Relaxed structures: Fm-3m SnF3(111) on 4H SiC(0001)A

2 cells of SnF3(111) on 8 of SiC(0001)A, with [1-10] along [11-20]; the film is strained by +0.1% and +0.1% in the plane and −0.4% along its normal. The learned potential PET-MAD placed the film on the substrate, for up to three pairs of terminations. DFT then relaxed up to 6 Å on each side of the interface, with the rest of the substrate held and the rest of the film rigid, and the same atoms of each slab alone.

The interface (80 C, 48 F, 80 Si and 16 Sn atoms), relaxed in r2SCAN+rVV10:
224
Lattice="6.1479 0 0 0 10.6485 0 0 0 60.48" pbc="T T F"
Si 3.072 1.773 7.703
Si 6.146 7.097 7.703
C 1.63 0.942 8.631
C 4.512 0.941 8.629
C 3.071 3.441 8.626
C 1.438 6.265 8.629
C 4.704 6.266 8.631
C 6.145 8.765 8.626
C 6.144 3.549 8.764
C 3.07 8.873 8.764
Si 6.145 -0.001 8.975
Si 3.071 5.324 8.975
Si 1.448 2.712 9.322
Si 4.692 2.71 9.323
Si 6.145 5.225 9.323
Si 1.619 8.034 9.323
Si 4.522 8.036 9.322
Si 3.071 10.549 9.323
C 6.147 -0.001 11.03
C 3.073 5.324 11.03
C 3.073 0.009 11.202
C 1.545 2.656 11.201
C 4.6 2.656 11.2
C 6.147 5.333 11.202
C 1.526 7.98 11.2
C 4.619 7.981 11.201
Si 3.073 1.773 11.801
Si 6.147 1.761 11.767
Si 1.548 4.443 11.768
Si 4.598 4.443 11.768
Si -0.001 7.098 11.801
Si 3.073 7.085 11.767
Si 1.524 9.767 11.768
Si 4.622 9.767 11.768
C 0 1.775 13.67
C 3.074 1.775 13.67
C 1.537 4.437 13.67
C 4.611 4.437 13.67
C 0 7.099 13.67
C 3.074 7.099 13.67
C 1.537 9.761 13.67
C 4.611 9.761 13.67
Si 0 0 14.293
Si 3.074 0 14.293
Si 1.537 2.662 14.293
Si 4.611 2.662 14.293
Si 0 5.324 14.293
Si 3.074 5.324 14.293
Si 1.537 7.986 14.293
Si 4.611 7.986 14.293
C 0 0 16.179
C 3.074 0 16.179
C 1.537 2.662 16.179
C 4.611 2.662 16.179
C 0 5.324 16.179
C 3.074 5.324 16.179
C 1.537 7.986 16.179
C 4.611 7.986 16.179
Si 1.537 0.887 16.81
Si 4.611 0.887 16.81
Si 0 3.549 16.81
Si 3.074 3.549 16.81
Si 1.537 6.212 16.81
Si 4.611 6.212 16.81
Si 0 8.874 16.81
Si 3.074 8.874 16.81
C 1.537 0.887 18.701
C 4.611 0.887 18.701
C 0 3.549 18.701
C 3.074 3.549 18.701
C 1.537 6.212 18.701
C 4.611 6.212 18.701
C 0 8.874 18.701
C 3.074 8.874 18.701
Si 0 0 19.325
Si 3.074 0 19.325
Si 1.537 2.662 19.325
Si 4.611 2.662 19.325
Si 0 5.324 19.325
Si 3.074 5.324 19.325
Si 1.537 7.986 19.325
Si 4.611 7.986 19.325
C 0 0 21.21
C 3.074 0 21.21
C 1.537 2.662 21.21
C 4.611 2.662 21.21
C 0 5.324 21.21
C 3.074 5.324 21.21
C 1.537 7.986 21.21
C 4.611 7.986 21.21
Si 0 1.775 21.841
Si 3.074 1.775 21.841
Si 1.537 4.437 21.841
Si 4.611 4.437 21.841
Si 0 7.099 21.841
Si 3.074 7.099 21.841
Si 1.537 9.761 21.841
Si 4.611 9.761 21.841
C 0 1.775 23.733
C 3.074 1.775 23.733
C 1.537 4.437 23.733
C 4.611 4.437 23.733
C 0 7.099 23.733
C 3.074 7.099 23.733
C 1.537 9.761 23.733
C 4.611 9.761 23.733
Si 0 0 24.356
Si 3.074 0 24.356
Si 1.537 2.662 24.356
Si 4.611 2.662 24.356
Si 0 5.324 24.356
Si 3.074 5.324 24.356
Si 1.537 7.986 24.356
Si 4.611 7.986 24.356
C 0 0 26.242
C 3.074 0 26.242
C 1.537 2.662 26.242
C 4.611 2.662 26.242
C 0 5.324 26.242
C 3.074 5.324 26.242
C 1.537 7.986 26.242
C 4.611 7.986 26.242
Si 1.537 0.887 26.873
Si 4.611 0.886 26.878
Si 3.076 3.549 26.865
Si 6.146 3.549 26.865
Si 1.537 6.21 26.878
Si 4.611 6.215 26.862
Si 3.075 8.874 26.888
Si 6.146 8.874 26.888
C 3.08 3.546 28.747
C 6.141 3.546 28.746
C 4.61 6.216 28.734
C 1.535 0.891 28.755
C 4.61 0.886 28.775
C 1.536 6.205 28.779
C 3.074 8.874 28.8
C 6.145 8.874 28.8
Si 3.074 0.013 29.419
Si 6.145 0.012 29.419
Si 1.536 2.688 29.377
Si 4.611 2.662 29.383
Si 3.08 5.307 29.38
Si 6.14 5.307 29.381
Si 1.536 7.977 29.415
Si 4.61 7.975 29.427
C 1.536 2.656 31.222
C 3.221 5.335 31.229
C 5.997 5.337 31.231
C 0.083 0.089 31.296
C 2.985 0.09 31.296
C 4.612 2.646 31.277
C 4.608 7.811 31.327
C 1.535 7.976 31.32
Si 0.029 1.853 31.88
Si 3.045 1.856 31.873
Si 4.609 4.366 31.919
Si 0.03 7.027 31.926
Si 3.039 7.025 31.92
Si 1.534 9.795 31.878
Sn 4.607 9.782 32.405
F 0.01 1.835 33.478
F 3.074 1.853 33.47
F 4.601 4.368 33.509
F 0.046 7.026 33.517
F 3.015 7.019 33.516
F 1.528 9.749 33.486
Sn 4.072 5.928 36.384
Sn 2.002 0.649 36.452
F 2.091 6.343 36.666
F 2.428 9.4 37.144
F 3.825 4.088 37.222
F 0.227 0.726 37.382
F 2.952 1.336 38.166
F 4.04 6.858 38.257
Sn 4.785 2.398 38.717
Sn 2.06 7.729 38.679
F 0.494 3.468 40.035
F 3.568 8.792 40.035
F 4.92 0.547 40.055
F 3.251 3.418 40.06
F 1.847 5.872 40.055
F 0.177 8.742 40.06
Sn 1.871 4.259 41.207
Sn 4.945 9.583 41.207
F 1.888 2.645 42.357
F 3.246 5.046 42.382
F 0.487 5.095 42.354
F 4.962 7.969 42.357
F 0.172 10.37 42.382
F 3.561 10.419 42.354
Sn 1.87 0.709 43.704
Sn 4.944 6.034 43.704
F 3.568 1.693 45.027
F 4.92 4.097 45.047
F 0.494 7.017 45.027
F 1.847 9.421 45.047
F 0.177 1.643 45.052
F 3.251 6.968 45.052
Sn 4.945 2.484 46.199
Sn 1.871 7.808 46.199
F 4.962 0.87 47.349
F 3.561 3.32 47.346
F 1.888 6.194 47.349
F 0.487 8.645 47.346
F 0.172 3.271 47.374
F 3.246 8.595 47.374
Sn 5.016 9.662 48.657
Sn 1.847 4.245 48.801
F 0.809 0.376 48.931
F 4.831 7.321 49.43
F 3.51 0.812 49.522
F 0.019 5.014 49.968
F 3.306 5.252 50.367
F 2.225 9.164 50.464
Sn 1.888 0.574 50.571
F 1.552 2.493 50.646
Sn 4.943 6.197 51.02
F 0.425 7.308 51.535
F 0.355 10.478 51.616
F 3.714 7.509 51.962
F 2.874 0.248 52.259
Sn 1.866 8.637 52.534
F 5.121 5.188 52.628

The strained slab of Fm-3m SnF3(111) alone (48 F and 16 Sn atoms), relaxed in r2SCAN+rVV10:
64
Lattice="6.1479 0 0 0 10.6485 0 0 0 32" pbc="T T F"
F 2.198 1.335 7.163
Sn 4.874 8.748 7.345
F 5.677 6.442 7.415
F 0.709 9.711 7.783
F 3.335 7.009 8.341
F 3.498 9.965 8.557
Sn 1.805 0.441 8.792
F 4.422 4.219 9.111
F 0.125 1.4 9.201
Sn 4.893 6.103 9.198
F 5.402 8.126 9.322
F 2.913 1.692 9.892
F 0.475 5.758 10.008
F 1.556 10.031 10.412
Sn 4.806 2.399 10.889
F 3.97 6.328 10.908
Sn 1.889 7.648 11.011
F 4.864 0.455 12.288
F 3.195 3.326 12.293
F 0.438 3.376 12.268
F 1.79 5.78 12.288
F 0.121 8.65 12.293
F 3.512 8.7 12.268
Sn 1.815 4.167 13.44
Sn 4.888 9.491 13.44
F 1.832 2.553 14.59
F 0.431 5.003 14.587
F 3.19 4.954 14.615
F 4.906 7.877 14.59
F 0.116 10.278 14.615
F 3.505 10.328 14.587
Sn 1.814 0.617 15.937
Sn 4.888 5.942 15.937
F 0.121 1.551 17.285
F 3.512 1.601 17.26
F 4.864 4.005 17.28
F 0.438 6.925 17.26
F 3.195 6.876 17.285
F 1.79 9.329 17.28
Sn 4.888 2.392 18.432
Sn 1.815 7.716 18.432
F 4.906 0.778 19.582
F 0.116 3.179 19.607
F 3.505 3.228 19.579
F 1.832 6.102 19.582
F 3.19 8.503 19.607
F 0.431 8.553 19.579
Sn 4.96 9.57 20.89
Sn 1.791 4.153 21.034
F 0.753 0.284 21.164
F 4.775 7.229 21.663
F 3.454 0.72 21.755
F 6.111 4.922 22.201
F 3.25 5.16 22.6
F 2.169 9.072 22.697
Sn 1.832 0.482 22.804
F 1.496 2.401 22.879
Sn 4.887 6.105 23.253
F 0.369 7.216 23.768
F 0.299 10.386 23.849
F 3.658 7.418 24.195
F 2.818 0.156 24.492
Sn 1.81 8.546 24.767
F 5.065 5.096 24.861
